Relaxed structures: P4/mmm CoPt(001) on I41/amd TiO2(112)

4 cells of CoPt(001) on 1 of TiO2(112), with [010] along [1-10]; the film is strained by +2.2% and +0.2% in the plane and −1.3% along its normal. The learned potential PET-MAD placed the film on the substrate, for up to three pairs of terminations. DFT then relaxed up to 6 Å on each side of the interface, with the rest of the substrate held and the rest of the film rigid, and the same atoms of each slab alone.

The strained slab of P4/mmm CoPt(001) alone (16 Co and 16 Pt atoms), relaxed in r2SCAN+rVV10:
32
Lattice="5.3533 0 0 0 5.4594 0 0 0 25.92" pbc="T T F"
Co 2.02 1.681 6.579
Co 4.697 1.681 6.579
Co 2.02 4.41 6.579
Co 4.697 4.41 6.579
Pt 0.682 0.316 8.372
Pt 3.358 0.316 8.372
Pt 0.682 3.046 8.372
Pt 3.358 3.046 8.372
Co 2.02 1.681 10.2
Co 4.697 1.681 10.2
Co 2.02 4.41 10.2
Co 4.697 4.41 10.2
Pt 0.682 0.316 12.044
Pt 3.358 0.316 12.044
Pt 0.682 3.046 12.044
Pt 3.358 3.046 12.044
Co 2.02 1.681 13.876
Co 4.697 1.681 13.876
Co 2.02 4.41 13.876
Co 4.697 4.41 13.876
Pt 0.682 0.316 15.708
Pt 3.358 0.316 15.708
Pt 0.682 3.046 15.708
Pt 3.358 3.046 15.708
Co 2.02 1.681 17.539
Co 4.697 1.681 17.539
Co 2.02 4.41 17.539
Co 4.697 4.41 17.539
Pt 0.682 0.316 19.371
Pt 3.358 0.316 19.371
Pt 0.682 3.046 19.371
Pt 3.358 3.046 19.371

The interface (16 Co, 32 O, 16 Pt and 16 Ti atoms), relaxed in r2SCAN+rVV10:
80
Lattice="5.3533 0 0 0 5.4594 0 0 0 46.08" pbc="T T F"
O 5.276 2.22 6.706
O 4.09 4.95 6.707
Ti 4.228 1.005 7.693
Ti 5.136 3.733 7.692
O 0.067 0.151 8.686
O 3.947 2.88 8.687
O 2.679 0.786 8.948
O 1.334 3.515 8.949
Ti 2.595 2.453 9.975
Ti 1.419 5.182 9.972
O 1.326 1.464 10.94
O 2.688 4.193 10.942
O 3.99 2.121 11.325
O 0.023 4.851 11.324
Ti 0 1.102 12.286
Ti 4.015 3.832 12.286
O 4.015 0.102 13.259
O 0 2.831 13.259
O 1.338 0.79 13.646
O 2.677 3.52 13.646
Ti 1.338 2.519 14.619
Ti 2.677 5.249 14.619
O 2.677 1.519 15.592
O 1.338 4.249 15.592
O 0 2.208 15.979
O 4.015 4.937 15.979
Ti 4.015 1.207 16.952
Ti 0 3.937 16.952
O 0 0.207 17.925
O 4.015 2.937 17.925
O 2.677 0.895 18.312
O 1.338 3.625 18.312
Ti 2.677 2.625 19.285
Ti 1.338 5.354 19.285
O 1.312 1.628 20.236
O 2.701 4.358 20.237
O 3.995 2.29 20.651
O 0.017 5.019 20.651
Ti 5.319 1.313 21.603
Ti 4.046 4.043 21.605
O 4.097 0.255 22.652
O 5.266 2.984 22.652
O 1.366 1.058 22.883
O 2.643 3.788 22.883
Ti 2.581 0.122 23.874
Ti 1.428 2.852 23.874
O 2.878 1.825 24.616
O 1.131 4.554 24.617
Pt 0.652 2.287 26.602
Pt 3.344 2.278 26.623
Pt 0.646 5.007 26.621
Pt 3.338 5.017 26.604
Co 1.98 0.909 28.378
Co 4.694 0.888 28.371
Co 2.008 3.638 28.378
Co 4.649 3.619 28.372
Pt 3.332 2.265 30.23
Pt 0.656 4.995 30.231
Pt 0.655 2.273 30.252
Pt 3.333 5.003 30.252
Co 1.994 0.906 32.061
Co 4.671 0.906 32.061
Co 1.994 3.636 32.061
Co 4.671 3.636 32.061
Pt 0.656 2.271 33.893
Pt 3.332 2.271 33.893
Pt 0.656 5.001 33.893
Pt 3.332 5.001 33.893
Co 1.994 0.906 35.724
Co 4.671 0.906 35.724
Co 1.994 3.636 35.724
Co 4.671 3.636 35.724
Pt 0.656 2.271 37.556
Pt 3.332 2.271 37.556
Pt 0.656 5.001 37.556
Pt 3.332 5.001 37.556
Co 1.994 0.906 39.388
Co 4.671 0.906 39.388
Co 1.994 3.636 39.388
Co 4.671 3.636 39.388

The strained slab of P4/mmm CoPt(001) alone (16 Co and 16 Pt atoms), relaxed in r2SCAN+rVV10:
32
Lattice="5.3533 0 0 0 5.4594 0 0 0 25.92" pbc="T T F"
Pt 0.656 2.286 6.583
Pt 3.332 2.286 6.583
Pt 0.656 5.016 6.583
Pt 3.332 5.016 6.583
Co 1.994 0.921 8.328
Co 4.671 0.921 8.328
Co 1.994 3.651 8.328
Co 4.671 3.651 8.328
Pt 0.656 2.286 10.237
Pt 3.332 2.286 10.237
Pt 0.656 5.015 10.237
Pt 3.332 5.015 10.237
Co 1.994 0.921 12.044
Co 4.67 0.921 12.044
Co 1.994 3.65 12.044
Co 4.67 3.65 12.044
Pt 0.655 2.285 13.876
Pt 3.332 2.285 13.876
Pt 0.655 5.015 13.876
Pt 3.332 5.015 13.876
Co 1.994 0.921 15.708
Co 4.67 0.921 15.708
Co 1.994 3.65 15.708
Co 4.67 3.65 15.708
Pt 0.655 2.285 17.539
Pt 3.332 2.285 17.539
Pt 0.655 5.015 17.539
Pt 3.332 5.015 17.539
Co 1.994 0.921 19.371
Co 4.67 0.921 19.371
Co 1.994 3.65 19.371
Co 4.67 3.65 19.371
